Relaxed structures from a DFT study of Mn on W's site beside a vacancy of Se in free-standing monolayer 2H-WSe2

They can include metastable forms and reference structures, such as a clean host or a free molecule. Learned potentials proposed many of the starting structures, and made any amorphous part.

A slab (MnSe71W35, charge +1, net moment 6 μB), relaxed in r2SCAN+rVV10:
107
Lattice="19.7951 0 0 -9.8975 17.143 0 0 0 19" pbc="T T F"
Se 3.288 1.914 7.838
Se 16.506 1.914 7.838
Se -1.662 4.832 7.78
Se 1.661 4.831 7.781
Se -6.568 13.282 7.829
Se 6.567 13.282 7.829
Se 9.897 13.265 7.81
Se -8.161 16.112 7.762
Se 8.16 16.111 7.761
Se -4.902 16.17 7.818
Se 4.901 16.17 7.817
Se 6.592 1.922 7.874
Se 9.897 1.913 7.877
Se 13.203 1.922 7.874
Se 4.945 4.776 7.873
Se 8.247 4.76 7.886
Se 11.547 4.76 7.886
Se 14.85 4.776 7.873
Se -3.306 7.638 7.87
Se 0 7.645 7.875
Se 3.305 7.638 7.87
Se 6.596 7.61 7.877
Se 9.897 7.602 7.877
Se 13.198 7.61 7.877
Se 8.238 10.441 7.864
Se 11.556 10.441 7.864
Se -4.939 10.463 7.864
Se -1.646 10.488 7.867
Se 1.645 10.488 7.867
Se 4.938 10.463 7.863
Se -3.288 13.327 7.865
Se 0 13.341 7.865
Se 3.287 13.327 7.865
Se -1.643 16.201 7.872
Se 1.642 16.201 7.872
Se -0.001 1.743 8.279
Mn 9.897 16.624 9.32
W 6.585 0.003 9.526
W 9.897 0.013 9.541
W 13.209 0.002 9.526
W 4.92 2.868 9.529
W 8.245 2.854 9.547
W 11.549 2.854 9.547
W 14.874 2.868 9.529
W -1.685 3.056 9.479
W 1.684 3.055 9.479
W -3.281 5.73 9.534
W 0 5.705 9.516
W 3.28 5.73 9.534
W 6.591 5.713 9.547
W 13.204 5.712 9.547
W -4.951 8.575 9.541
W -1.656 8.589 9.535
W 1.655 8.589 9.535
W 4.95 8.574 9.541
W 8.247 8.554 9.542
W 11.547 8.554 9.542
W -6.587 11.41 9.525
W -3.299 11.426 9.534
W 0 11.441 9.536
W 3.298 11.425 9.534
W 6.586 11.41 9.525
W 9.897 11.403 9.515
W 8.238 14.211 9.468
W 11.556 14.212 9.468
W -4.954 14.286 9.511
W -1.646 14.291 9.533
W 1.646 14.291 9.533
W 4.954 14.286 9.511
W -6.533 17.124 9.469
W 6.532 17.124 9.469
W 9.897 5.71 9.552
Se 3.202 1.885 11.143
Se 16.593 1.884 11.144
Se -8.279 16.221 11.066
Se 8.278 16.22 11.066
Se 6.569 1.908 11.197
Se 9.897 1.906 11.217
Se 13.226 1.908 11.197
Se -1.627 4.797 11.239
Se 1.626 4.797 11.239
Se 4.929 4.764 11.201
Se 8.242 4.757 11.214
Se 11.552 4.757 11.214
Se 14.866 4.764 11.201
Se -3.297 7.632 11.204
Se 0 7.627 11.184
Se 3.297 7.632 11.204
Se 6.595 7.616 11.213
Se 9.897 7.613 11.215
Se 13.2 7.616 11.213
Se -4.947 10.479 11.206
Se -1.649 10.488 11.204
Se 1.648 10.488 11.205
Se 4.946 10.478 11.206
Se 8.247 10.467 11.193
Se 11.548 10.467 11.193
Se -6.606 13.329 11.177
Se -3.308 13.339 11.189
Se 0 13.344 11.204
Se 3.307 13.339 11.188
Se 6.605 13.328 11.177
Se 9.897 13.316 11.157
Se -4.956 16.182 11.187
Se -1.658 16.199 11.197
Se 1.657 16.199 11.197
Se 4.955 16.182 11.187

A slab (MnSe71W35, charge +1, net moment 2 μB), relaxed in HSE06:
107
Lattice="19.7233 0 0 -9.8616 17.0809 0 0 0 19" pbc="T T F"
Se 3.298 1.923 7.821
Se 16.425 1.923 7.821
Se -1.67 4.789 7.793
Se 1.669 4.79 7.793
Se -6.539 13.241 7.84
Se 6.539 13.242 7.841
Se -8.155 16.06 7.782
Se -4.899 16.12 7.836
Se 4.898 16.12 7.837
Se 8.155 16.061 7.783
Se 6.58 1.911 7.869
Se 9.861 1.907 7.886
Se 13.143 1.911 7.869
Se 8.22 4.749 7.892
Se 11.503 4.749 7.892
Se 4.94 4.756 7.878
Se 14.783 4.756 7.879
Se -3.297 7.6 7.874
Se 0 7.609 7.864
Se 3.296 7.601 7.874
Se 6.577 7.589 7.886
Se 9.861 7.584 7.894
Se 13.146 7.589 7.887
Se -4.925 10.425 7.88
Se -1.643 10.443 7.871
Se 1.642 10.443 7.871
Se 4.925 10.426 7.88
Se 8.214 10.419 7.879
Se 11.509 10.419 7.879
Se -3.275 13.279 7.87
Se 0 13.287 7.873
Se 3.275 13.279 7.87
Se 9.861 13.252 7.853
Se -1.636 16.138 7.872
Se 1.635 16.138 7.872
Se 0 1.791 8.051
W -1.642 2.952 9.431
W 1.642 2.953 9.431
Mn 9.862 16.739 9.358
W 3.316 0.014 9.466
W 6.571 0.006 9.524
W 9.861 0.006 9.541
W 13.152 0.006 9.525
W 16.407 0.014 9.467
W 4.919 2.85 9.521
W 8.212 2.848 9.548
W 11.51 2.848 9.549
W 14.804 2.849 9.522
W -3.27 5.696 9.532
W 0 5.67 9.494
W 3.27 5.697 9.532
W -1.649 8.545 9.531
W 1.648 8.545 9.53
W 4.931 8.535 9.547
W 14.792 8.535 9.548
W -6.57 11.379 9.537
W -3.283 11.386 9.538
W 0 11.388 9.536
W 3.283 11.386 9.538
W 6.57 11.379 9.537
W 9.861 11.373 9.532
W -8.173 14.197 9.49
W -4.932 14.23 9.517
W -1.642 14.239 9.534
W 1.642 14.239 9.535
W 4.932 14.23 9.518
W 8.173 14.197 9.49
W 6.572 5.698 9.551
W 9.861 5.691 9.558
W 13.15 5.698 9.551
W 8.215 8.535 9.553
W 11.508 8.535 9.553
Se 3.187 1.913 11.135
Se 16.536 1.913 11.135
Se -8.245 16.173 11.086
Se 8.245 16.174 11.086
Se 6.55 1.897 11.196
Se 9.861 1.898 11.209
Se 13.172 1.897 11.197
Se -1.605 4.729 11.184
Se 1.605 4.73 11.184
Se 4.914 4.738 11.194
Se 8.212 4.742 11.216
Se 11.511 4.741 11.216
Se 14.809 4.738 11.194
Se -3.278 7.586 11.201
Se 0 7.572 11.171
Se 3.278 7.587 11.201
Se 6.57 7.59 11.218
Se 9.861 7.59 11.218
Se 13.153 7.59 11.218
Se -4.926 10.438 11.204
Se -1.641 10.437 11.2
Se 1.64 10.437 11.2
Se 4.925 10.438 11.204
Se 8.218 10.441 11.206
Se 11.505 10.441 11.205
Se -6.566 13.286 11.193
Se -3.29 13.292 11.192
Se 0 13.289 11.198
Se 3.29 13.292 11.192
Se 6.566 13.286 11.193
Se 9.862 13.303 11.153
Se -4.949 16.142 11.169
Se -1.652 16.138 11.196
Se 1.651 16.138 11.196
Se 4.948 16.142 11.169

A slab (MnSe71W35, charge +1, net moment 4 μB), relaxed in HSE06:
107
Lattice="19.7233 0 0 -9.8616 17.0809 0 0 0 19" pbc="T T F"
Se 3.312 1.922 7.828
Se 16.41 1.908 7.831
Se -1.672 4.806 7.794
Se 1.67 4.779 7.821
Se -6.531 13.234 7.85
Se -8.126 16.049 7.772
Se -4.893 16.118 7.846
Se 4.874 16.107 7.828
Se 8.133 16.068 7.804
Se 6.582 1.911 7.879
Se 9.858 1.907 7.891
Se 13.137 1.913 7.879
Se 4.941 4.758 7.889
Se 8.22 4.75 7.9
Se 11.501 4.75 7.901
Se 14.783 4.763 7.884
Se -3.295 7.604 7.89
Se 0.003 7.603 7.884
Se 3.296 7.601 7.885
Se 6.577 7.591 7.897
Se 9.861 7.586 7.903
Se 13.146 7.592 7.897
Se -4.921 10.425 7.891
Se -1.64 10.44 7.885
Se 1.642 10.44 7.885
Se 4.924 10.424 7.89
Se 8.214 10.42 7.89
Se 11.511 10.418 7.889
Se 6.539 13.24 7.85
Se -3.271 13.276 7.881
Se 0 13.283 7.883
Se 3.272 13.274 7.882
Se 9.865 13.253 7.86
Se -1.635 16.134 7.88
Se 1.629 16.135 7.882
Se -0.008 1.771 8.134
W -1.675 2.99 9.441
Mn 9.91 16.654 9.36
W 3.331 0.029 9.475
W 6.576 0.003 9.534
W 9.858 0.007 9.55
W 13.15 0.001 9.532
W 1.673 2.93 9.459
W 4.923 2.851 9.532
W 14.799 2.859 9.528
W -3.275 5.697 9.545
W -0.001 5.667 9.517
W 3.274 5.702 9.546
W -1.645 8.544 9.548
W 1.651 8.544 9.546
W -6.566 11.374 9.548
W 0.001 11.388 9.55
W 3.284 11.381 9.55
W 6.567 11.378 9.548
W 9.864 11.376 9.541
W -8.162 14.194 9.497
W -4.928 14.226 9.528
W -1.639 14.237 9.546
W 1.638 14.236 9.545
W 4.929 14.234 9.526
W 8.174 14.191 9.498
W 6.488 17.076 9.476
W 8.215 2.849 9.556
W 11.503 2.847 9.556
W 6.575 5.699 9.561
W 9.86 5.693 9.566
W 13.151 5.699 9.56
W 4.931 8.535 9.559
W 8.217 8.536 9.563
W 11.506 8.535 9.563
W 14.79 8.538 9.56
W -3.281 11.383 9.551
Se 16.515 1.899 11.135
Se -8.228 16.164 11.1
Se 8.232 16.189 11.074
Se 3.216 1.908 11.165
Se 6.556 1.897 11.205
Se 9.859 1.898 11.219
Se 13.167 1.9 11.2
Se -1.615 4.739 11.213
Se 1.621 4.726 11.198
Se 4.919 4.741 11.204
Se 8.213 4.742 11.226
Se 11.509 4.742 11.223
Se 14.804 4.742 11.207
Se -3.281 7.589 11.214
Se 0.004 7.572 11.189
Se 3.281 7.588 11.217
Se 6.572 7.591 11.228
Se 9.861 7.59 11.228
Se 13.151 7.591 11.228
Se -4.924 10.437 11.218
Se -1.639 10.437 11.215
Se 1.642 10.437 11.214
Se 4.926 10.437 11.217
Se 8.219 10.443 11.214
Se 11.505 10.44 11.216
Se -6.561 13.281 11.204
Se -3.287 13.291 11.204
Se 0 13.288 11.211
Se 3.289 13.289 11.201
Se 6.566 13.286 11.201
Se 9.867 13.305 11.162
Se -4.943 16.141 11.178
Se -1.65 16.137 11.207
Se 1.646 16.138 11.204
Se 4.924 16.13 11.194

A slab (MnSe71W35, charge +1, net moment 2 μB), relaxed in HSE06:
107
Lattice="19.7233 0 0 -9.8616 17.0809 0 0 0 19" pbc="T T F"
Se 3.299 1.922 7.82
Se 16.425 1.922 7.82
Se -1.67 4.788 7.792
Se 1.67 4.789 7.792
Se -6.539 13.24 7.84
Se 6.54 13.24 7.84
Se -8.155 16.059 7.782
Se -4.898 16.119 7.836
Se 4.898 16.119 7.836
Se 8.155 16.059 7.782
Se 6.581 1.91 7.869
Se 9.862 1.906 7.886
Se 13.143 1.91 7.869
Se 8.22 4.748 7.892
Se 11.503 4.748 7.892
Se 4.94 4.755 7.878
Se 14.783 4.755 7.878
Se -3.296 7.6 7.874
Se 0 7.608 7.864
Se 3.297 7.6 7.873
Se 6.578 7.588 7.887
Se 9.862 7.583 7.895
Se 13.146 7.588 7.887
Se -4.925 10.425 7.881
Se -1.643 10.442 7.871
Se 1.643 10.442 7.871
Se 4.925 10.425 7.88
Se 8.214 10.418 7.879
Se 11.51 10.418 7.879
Se -3.275 13.278 7.87
Se 0 13.286 7.873
Se 3.275 13.278 7.87
Se 9.862 13.252 7.854
Se -1.636 16.137 7.872
Se 1.636 16.137 7.872
Se 0 1.789 8.051
W -1.643 2.952 9.43
W 1.643 2.952 9.43
Mn 9.862 16.737 9.359
W 3.315 0.013 9.466
W 6.571 0.005 9.524
W 9.862 0.005 9.541
W 13.152 0.005 9.524
W 16.408 0.013 9.466
W 4.919 2.848 9.521
W 8.213 2.847 9.548
W 11.511 2.847 9.549
W 14.805 2.848 9.521
W -3.27 5.695 9.531
W 0 5.668 9.493
W 3.27 5.696 9.531
W -1.649 8.544 9.53
W 1.649 8.544 9.53
W 4.932 8.534 9.548
W 14.792 8.534 9.548
W -6.57 11.378 9.538
W -3.283 11.385 9.538
W 0 11.387 9.536
W 3.283 11.385 9.538
W 6.57 11.378 9.538
W 9.862 11.372 9.532
W -8.172 14.196 9.49
W -4.932 14.229 9.518
W -1.642 14.238 9.534
W 1.642 14.238 9.534
W 4.932 14.229 9.518
W 8.173 14.196 9.49
W 6.573 5.697 9.551
W 9.862 5.69 9.558
W 13.151 5.697 9.551
W 8.216 8.534 9.553
W 11.508 8.534 9.553
Se 3.187 1.912 11.134
Se 16.537 1.911 11.135
Se -8.245 16.173 11.087
Se 8.245 16.172 11.087
Se 6.551 1.896 11.196
Se 9.862 1.897 11.209
Se 13.173 1.896 11.196
Se -1.605 4.728 11.183
Se 1.605 4.728 11.183
Se 4.914 4.737 11.193
Se 8.212 4.74 11.216
Se 11.511 4.74 11.216
Se 14.81 4.737 11.194
Se -3.277 7.585 11.201
Se 0 7.57 11.17
Se 3.278 7.585 11.201
Se 6.57 7.589 11.218
Se 9.862 7.589 11.218
Se 13.153 7.589 11.218
Se -4.925 10.437 11.204
Se -1.64 10.436 11.2
Se 1.641 10.436 11.2
Se 4.926 10.437 11.204
Se 8.218 10.44 11.206
Se 11.505 10.44 11.206
Se -6.566 13.285 11.194
Se -3.29 13.291 11.192
Se 0 13.288 11.198
Se 3.29 13.291 11.192
Se 6.566 13.285 11.194
Se 9.862 13.301 11.154
Se -4.948 16.141 11.169
Se -1.651 16.137 11.196
Se 1.652 16.137 11.196
Se 4.949 16.141 11.169

A slab (MnSe71W35, net moment 1 μB), relaxed in HSE06:
107
Lattice="19.7233 0 0 -9.8616 17.0809 0 0 0 19" pbc="T T F"
Se 0 1.822 7.786
Se 3.268 1.925 7.828
Se 16.455 1.925 7.828
Se -1.656 4.764 7.785
Se 1.655 4.763 7.786
Se 0 7.62 7.838
Se -6.549 13.259 7.843
Se 6.548 13.259 7.844
Se -8.194 16.095 7.8
Se -4.913 16.128 7.84
Se 4.912 16.128 7.84
Se 8.193 16.095 7.8
Se 6.571 1.907 7.873
Se 9.861 1.907 7.891
Se 13.152 1.907 7.873
Se 4.935 4.748 7.87
Se 8.218 4.745 7.895
Se 11.505 4.745 7.895
Se 14.787 4.749 7.87
Se -3.293 7.592 7.865
Se 3.292 7.591 7.865
Se 6.575 7.587 7.886
Se 9.861 7.584 7.895
Se 13.147 7.587 7.886
Se -4.928 10.43 7.878
Se -1.646 10.448 7.865
Se 1.645 10.448 7.865
Se 4.927 10.429 7.878
Se 8.214 10.424 7.879
Se 11.508 10.424 7.879
Se -3.28 13.286 7.87
Se 0 13.293 7.873
Se 3.279 13.286 7.87
Se 9.861 13.265 7.85
Se -1.64 16.141 7.876
Se 1.639 16.141 7.877
W -1.53 2.897 9.405
W 1.53 2.896 9.405
Mn 9.861 16.97 9.356
W 3.294 0.016 9.471
W 6.564 0.005 9.527
W 9.861 0.005 9.544
W 13.159 0.005 9.527
W 16.428 0.016 9.472
W 4.904 2.851 9.516
W 14.818 2.851 9.517
W -3.265 5.679 9.514
W 0 5.687 9.463
W 3.264 5.679 9.514
W 6.565 5.693 9.548
W 13.158 5.693 9.548
W -4.926 8.533 9.541
W -1.643 8.543 9.517
W 1.643 8.542 9.517
W 4.925 8.533 9.541
W -6.572 11.387 9.535
W -3.286 11.389 9.533
W 0 11.391 9.53
W 3.285 11.389 9.533
W 6.571 11.387 9.535
W 9.861 11.383 9.53
W -8.19 14.215 9.489
W -4.936 14.238 9.519
W -1.644 14.241 9.535
W 1.643 14.241 9.535
W 4.935 14.238 9.519
W 8.189 14.215 9.489
W 8.207 2.845 9.551
W 11.516 2.845 9.551
W 9.861 5.69 9.558
W 8.214 8.537 9.551
W 11.508 8.537 9.551
Se 3.142 1.922 11.111
Se 16.581 1.923 11.11
Se -1.57 4.694 11.15
Se 1.57 4.693 11.149
Se -8.28 16.204 11.072
Se 8.279 16.203 11.072
Se 6.535 1.897 11.195
Se 9.861 1.899 11.21
Se 13.188 1.898 11.196
Se 4.898 4.734 11.189
Se 8.206 4.741 11.214
Se 11.516 4.741 11.214
Se 14.824 4.734 11.189
Se -3.266 7.571 11.185
Se 0 7.567 11.156
Se 3.265 7.57 11.185
Se 6.563 7.589 11.211
Se 9.861 7.591 11.215
Se 13.159 7.589 11.211
Se -4.926 10.438 11.197
Se -1.641 10.433 11.189
Se 1.64 10.433 11.189
Se 4.925 10.437 11.197
Se 8.217 10.446 11.201
Se 11.505 10.446 11.201
Se -6.576 13.3 11.188
Se -3.294 13.294 11.189
Se 0 13.288 11.195
Se 3.293 13.293 11.189
Se 6.575 13.3 11.188
Se 9.861 13.312 11.155
Se -4.962 16.148 11.172
Se -1.655 16.139 11.196
Se 1.655 16.139 11.196
Se 4.961 16.148 11.172

A slab (MnSe71W35, net moment 3 μB), relaxed in HSE06:
107
Lattice="19.7233 0 0 -9.8616 17.0809 0 0 0 19" pbc="T T F"
Se 3.325 1.923 7.803
Se 16.398 1.923 7.803
Se -1.669 4.769 7.812
Se 1.669 4.769 7.812
Se -6.532 13.241 7.838
Se 6.532 13.241 7.838
Se -8.14 16.064 7.784
Se -4.895 16.119 7.837
Se 4.894 16.119 7.837
Se 8.14 16.064 7.784
Se 6.586 1.911 7.868
Se 9.862 1.907 7.883
Se 13.137 1.911 7.868
Se 4.942 4.761 7.879
Se 8.221 4.753 7.89
Se 11.502 4.753 7.89
Se 14.781 4.761 7.879
Se -3.292 7.597 7.877
Se 0 7.593 7.874
Se 3.292 7.597 7.877
Se 6.577 7.595 7.889
Se 9.862 7.593 7.896
Se 13.146 7.595 7.889
Se -4.923 10.425 7.884
Se -1.641 10.435 7.876
Se 1.64 10.435 7.876
Se 4.922 10.425 7.884
Se 8.215 10.429 7.882
Se 11.508 10.43 7.882
Se -3.271 13.275 7.871
Se 0 13.281 7.875
Se 3.271 13.275 7.871
Se 9.861 13.276 7.868
Se -1.633 16.134 7.868
Se 1.633 16.134 7.868
Se 0 1.753 8.101
W 1.684 2.903 9.435
W 18.039 2.902 9.435
Mn 9.861 16.687 9.364
W 3.336 0.046 9.463
W 6.58 0.001 9.521
W 9.862 0.003 9.538
W 13.143 0.001 9.521
W 16.387 0.046 9.463
W 4.924 2.852 9.518
W 8.216 2.852 9.545
W 11.507 2.852 9.545
W 14.799 2.852 9.518
W -3.274 5.698 9.534
W 0 5.662 9.508
W 3.273 5.698 9.534
W 6.577 5.701 9.55
W 13.146 5.701 9.55
W -4.928 8.534 9.55
W -1.647 8.538 9.536
W 1.646 8.538 9.536
W 4.927 8.534 9.55
W -6.566 11.383 9.54
W -3.279 11.383 9.54
W 0 11.383 9.539
W 3.279 11.383 9.54
W 6.566 11.383 9.54
W 9.861 11.384 9.534
W -8.145 14.209 9.492
W -4.927 14.224 9.517
W -1.639 14.237 9.534
W 1.639 14.237 9.534
W 4.927 14.224 9.517
W 8.145 14.209 9.492
W 9.861 5.695 9.556
W 8.215 8.544 9.554
W 11.508 8.544 9.554
Se 9.862 13.326 11.144
Se -8.232 16.183 11.081
Se 8.232 16.183 11.081
Se 3.225 1.909 11.155
Se 6.558 1.897 11.19
Se 9.861 1.898 11.204
Se 13.165 1.897 11.19
Se 16.498 1.91 11.155
Se -1.617 4.706 11.177
Se 1.617 4.706 11.177
Se 4.92 4.741 11.191
Se 8.214 4.744 11.214
Se 11.509 4.744 11.214
Se 14.803 4.741 11.192
Se -3.277 7.582 11.205
Se 0 7.562 11.178
Se 3.277 7.582 11.205
Se 6.571 7.594 11.216
Se 9.861 7.596 11.215
Se 13.152 7.594 11.216
Se -4.924 10.437 11.205
Se -1.639 10.432 11.203
Se 1.639 10.432 11.203
Se 4.923 10.437 11.205
Se 8.219 10.45 11.206
Se 11.504 10.45 11.206
Se -6.557 13.287 11.199
Se -3.285 13.291 11.192
Se 0 13.287 11.198
Se 3.285 13.291 11.192
Se 6.556 13.287 11.199
Se -4.943 16.143 11.163
Se -1.648 16.137 11.195
Se 1.648 16.137 11.195
Se 4.943 16.143 11.163

A slab (MnSe71W35, net moment 5 μB), relaxed in HSE06:
107
Lattice="19.7233 0 0 -9.8616 17.0809 0 0 0 19" pbc="T T F"
Se 3.275 1.904 7.84
Se 16.448 1.904 7.84
Se -1.67 4.839 7.77
Se 1.669 4.839 7.769
Se 9.862 13.203 7.84
Se -8.134 16.041 7.779
Se 8.133 16.04 7.779
Se -4.883 16.106 7.829
Se 4.883 16.106 7.829
Se 6.569 1.911 7.88
Se 9.862 1.906 7.895
Se 13.155 1.911 7.88
Se 8.217 4.742 7.905
Se 11.506 4.742 7.905
Se 4.932 4.755 7.879
Se 14.791 4.755 7.879
Se -3.298 7.618 7.878
Se 0 7.647 7.856
Se 3.298 7.618 7.878
Se 6.574 7.582 7.898
Se 9.862 7.572 7.904
Se 13.149 7.582 7.898
Se -4.924 10.426 7.886
Se 4.924 10.426 7.885
Se 8.21 10.4 7.893
Se 11.513 10.4 7.893
Se -1.644 10.459 7.878
Se 1.643 10.459 7.878
Se -6.549 13.234 7.857
Se 6.549 13.234 7.857
Se -3.277 13.279 7.88
Se 0 13.295 7.88
Se 3.277 13.279 7.88
Se -1.636 16.139 7.884
Se 1.636 16.14 7.885
Se 0 1.777 8.099
W -1.593 3.023 9.404
W 1.593 3.023 9.404
Mn 9.861 16.591 9.374
W 6.562 0.001 9.532
W 13.161 0.001 9.532
W 4.901 2.855 9.521
W 14.822 2.855 9.522
W -3.269 5.712 9.531
W 0 5.716 9.482
W 3.268 5.712 9.531
W -1.647 8.562 9.533
W 1.646 8.562 9.533
W -6.56 11.366 9.548
W -3.287 11.387 9.547
W 0 11.401 9.544
W 3.287 11.387 9.547
W 6.56 11.366 9.548
W 9.862 11.355 9.543
W 8.221 14.141 9.498
W 11.503 14.141 9.498
W -4.93 14.235 9.526
W -1.641 14.239 9.544
W 1.641 14.239 9.544
W 4.93 14.235 9.526
W -6.52 17.052 9.465
W 6.52 17.053 9.465
W 9.861 0.009 9.551
W 8.209 2.84 9.558
W 11.514 2.84 9.558
W 6.562 5.689 9.558
W 9.861 5.683 9.569
W 13.161 5.689 9.559
W -4.93 8.541 9.556
W 4.93 8.541 9.556
W 8.215 8.518 9.564
W 11.508 8.518 9.564
Se 3.136 1.903 11.102
Se 16.587 1.903 11.102
Se -8.229 16.157 11.091
Se 8.228 16.156 11.091
Se 6.53 1.898 11.198
Se 9.861 1.897 11.22
Se 13.193 1.898 11.198
Se 4.896 4.735 11.198
Se 8.205 4.734 11.222
Se 11.517 4.734 11.222
Se 14.827 4.735 11.198
Se -1.594 4.761 11.185
Se 1.593 4.761 11.185
Se -3.274 7.595 11.204
Se 0 7.595 11.173
Se 3.273 7.595 11.204
Se 6.563 7.581 11.225
Se 9.861 7.577 11.231
Se 13.16 7.581 11.225
Se -4.923 10.436 11.218
Se -1.64 10.447 11.206
Se 1.64 10.447 11.206
Se 4.923 10.436 11.218
Se 8.212 10.423 11.213
Se 11.511 10.423 11.213
Se -6.575 13.278 11.193
Se -3.293 13.292 11.199
Se 0 13.295 11.21
Se 3.293 13.292 11.199
Se 6.575 13.278 11.193
Se 9.862 13.255 11.19
Se -4.943 16.135 11.187
Se -1.654 16.141 11.202
Se 1.654 16.141 11.202
Se 4.943 16.135 11.187

A slab (MnSe71W35, charge +1), relaxed in HSE06:
107
Lattice="19.7233 0 0 -9.8616 17.0809 0 0 0 19" pbc="T T F"
Se 0 1.812 7.794
Se 3.257 1.921 7.802
Se 16.466 1.921 7.802
Se -1.653 4.725 7.806
Se 1.652 4.725 7.806
Se 0 7.59 7.848
Se 9.861 13.273 7.841
Se -4.941 16.132 7.837
Se 4.94 16.132 7.837
Se -8.3 16.158 7.837
Se 8.299 16.158 7.837
Se 6.565 1.905 7.859
Se 9.861 1.903 7.873
Se 13.158 1.905 7.859
Se 4.931 4.742 7.862
Se 8.218 4.745 7.878
Se 11.505 4.745 7.878
Se 14.792 4.742 7.862
Se -3.293 7.583 7.861
Se 3.292 7.583 7.861
Se 6.576 7.588 7.877
Se 9.861 7.587 7.883
Se 13.146 7.588 7.877
Se -4.938 10.435 7.872
Se -1.647 10.437 7.862
Se 1.647 10.437 7.862
Se 4.937 10.435 7.872
Se 8.219 10.432 7.874
Se 11.504 10.432 7.874
Se -6.583 13.286 7.851
Se -3.291 13.283 7.858
Se 0 13.286 7.863
Se 3.29 13.283 7.858
Se 6.582 13.286 7.851
Se -1.647 16.137 7.861
Se 1.647 16.137 7.861
Mn -0.001 0.047 9.373
W -1.564 2.815 9.419
W 1.564 2.814 9.42
W 3.227 0.01 9.46
W 6.554 0.008 9.512
W 9.861 0.001 9.526
W 13.168 0.008 9.512
W 16.496 0.01 9.46
W 4.895 2.837 9.511
W 8.206 2.843 9.533
W 11.517 2.843 9.533
W 14.828 2.837 9.511
W -3.27 5.668 9.512
W 0 5.651 9.476
W 3.269 5.668 9.512
W 6.566 5.687 9.536
W 9.861 5.689 9.544
W 13.156 5.687 9.536
W -1.644 8.529 9.517
W 1.644 8.529 9.517
W 4.928 8.533 9.533
W 8.217 8.539 9.542
W 11.506 8.539 9.542
W 14.795 8.533 9.533
W -3.291 11.389 9.525
W 0 11.384 9.522
W 3.29 11.389 9.525
W 6.583 11.398 9.529
W 9.861 11.396 9.529
W 13.139 11.398 9.529
W -4.945 14.241 9.509
W -1.65 14.237 9.52
W 1.65 14.237 9.52
W 4.944 14.241 9.509
W 8.242 14.261 9.494
W 11.481 14.261 9.494
Se -8.351 16.27 11.046
Se 8.35 16.27 11.047
Se 3.165 1.894 11.128
Se 16.558 1.894 11.127
Se -1.591 4.661 11.136
Se 1.59 4.661 11.135
Se -4.986 16.153 11.149
Se 4.986 16.153 11.149
Se 6.538 1.893 11.181
Se 9.861 1.894 11.191
Se 13.185 1.893 11.181
Se 4.906 4.727 11.183
Se 8.209 4.737 11.2
Se 11.514 4.737 11.201
Se 14.817 4.727 11.183
Se -3.273 7.566 11.182
Se 0 7.551 11.159
Se 3.272 7.566 11.182
Se 6.567 7.586 11.201
Se 9.861 7.589 11.206
Se 13.156 7.586 11.201
Se -4.934 10.443 11.189
Se -1.644 10.43 11.182
Se 1.643 10.43 11.182
Se 4.933 10.443 11.189
Se 8.219 10.448 11.196
Se 11.504 10.448 11.196
Se -6.597 13.322 11.174
Se -3.3 13.295 11.179
Se 0 13.288 11.18
Se 3.3 13.295 11.179
Se 6.597 13.322 11.174
Se 9.861 13.317 11.177
Se -1.66 16.137 11.179
Se 1.659 16.137 11.179

A slab (MnSe71W35, charge -1, net moment 2 μB), relaxed in r2SCAN+rVV10:
107
Lattice="19.7951 0 0 -9.8975 17.143 0 0 0 19" pbc="T T F"
Se 3.298 1.933 7.804
Se 16.496 1.933 7.804
Se -1.655 4.752 7.807
Se 1.654 4.752 7.807
Se 0 7.625 7.85
Se -6.573 13.312 7.839
Se 6.573 13.313 7.838
Se -8.217 16.159 7.786
Se -4.93 16.187 7.83
Se 4.929 16.187 7.83
Se 8.217 16.159 7.786
Se -0.001 1.745 7.861
Se 6.598 1.916 7.864
Se 9.897 1.914 7.882
Se 13.197 1.916 7.864
Se 4.952 4.77 7.867
Se 8.248 4.767 7.887
Se 11.546 4.767 7.887
Se 14.842 4.77 7.867
Se -3.299 7.612 7.867
Se 3.298 7.612 7.867
Se 6.598 7.62 7.883
Se 9.897 7.62 7.891
Se 13.196 7.62 7.884
Se -4.944 10.467 7.876
Se -1.649 10.476 7.867
Se 1.648 10.476 7.867
Se 4.943 10.467 7.876
Se 8.246 10.473 7.876
Se 11.549 10.473 7.876
Se -3.29 13.329 7.864
Se 0 13.334 7.868
Se 3.289 13.33 7.864
Se 9.897 13.335 7.851
Se -1.645 16.196 7.866
Se 1.644 16.196 7.866
Mn 9.898 16.937 9.336
W -1.579 2.852 9.42
W 1.577 2.852 9.42
W 3.321 0.045 9.461
W 6.591 0.001 9.519
W 9.897 0.003 9.537
W 13.203 0.001 9.519
W 16.473 0.045 9.461
W 4.926 2.861 9.512
W 8.239 2.858 9.544
W 11.555 2.858 9.544
W 14.869 2.861 9.512
W -3.276 5.696 9.52
W 0 5.692 9.485
W 3.275 5.696 9.519
W 6.591 5.717 9.545
W 13.203 5.717 9.546
W -4.94 8.564 9.542
W -1.647 8.566 9.525
W 1.646 8.566 9.525
W 4.94 8.564 9.542
W 8.244 8.576 9.549
W 11.55 8.576 9.55
W -6.594 11.434 9.534
W -3.295 11.428 9.534
W 0 11.427 9.532
W 3.294 11.428 9.534
W 6.593 11.434 9.534
W 9.897 11.439 9.529
W -8.21 14.293 9.485
W -4.95 14.288 9.513
W -1.648 14.29 9.531
W 1.648 14.29 9.53
W 4.949 14.288 9.513
W 8.209 14.294 9.485
W 9.897 5.715 9.554
Se 3.187 1.921 11.133
Se 16.607 1.921 11.134
Se -8.31 16.285 11.054
Se 8.31 16.286 11.054
Se 6.564 1.903 11.19
Se 9.897 1.905 11.205
Se 13.23 1.903 11.19
Se -1.59 4.684 11.156
Se 1.589 4.684 11.156
Se 4.922 4.751 11.19
Se 8.238 4.759 11.212
Se 11.556 4.759 11.212
Se 14.872 4.751 11.19
Se -3.279 7.593 11.194
Se 0 7.586 11.172
Se 3.279 7.593 11.193
Se 6.589 7.62 11.211
Se 9.897 7.625 11.214
Se 13.205 7.62 11.212
Se -4.944 10.478 11.2
Se -1.647 10.468 11.195
Se 1.646 10.468 11.195
Se 4.943 10.478 11.2
Se 8.249 10.495 11.202
Se 11.545 10.495 11.202
Se -3.304 13.342 11.19
Se 0 13.335 11.195
Se 3.304 13.342 11.189
Se -6.601 13.357 11.187
Se 6.6 13.357 11.187
Se 9.897 13.387 11.151
Se -4.98 16.208 11.165
Se -1.661 16.197 11.193
Se 1.66 16.197 11.193
Se 4.98 16.208 11.165
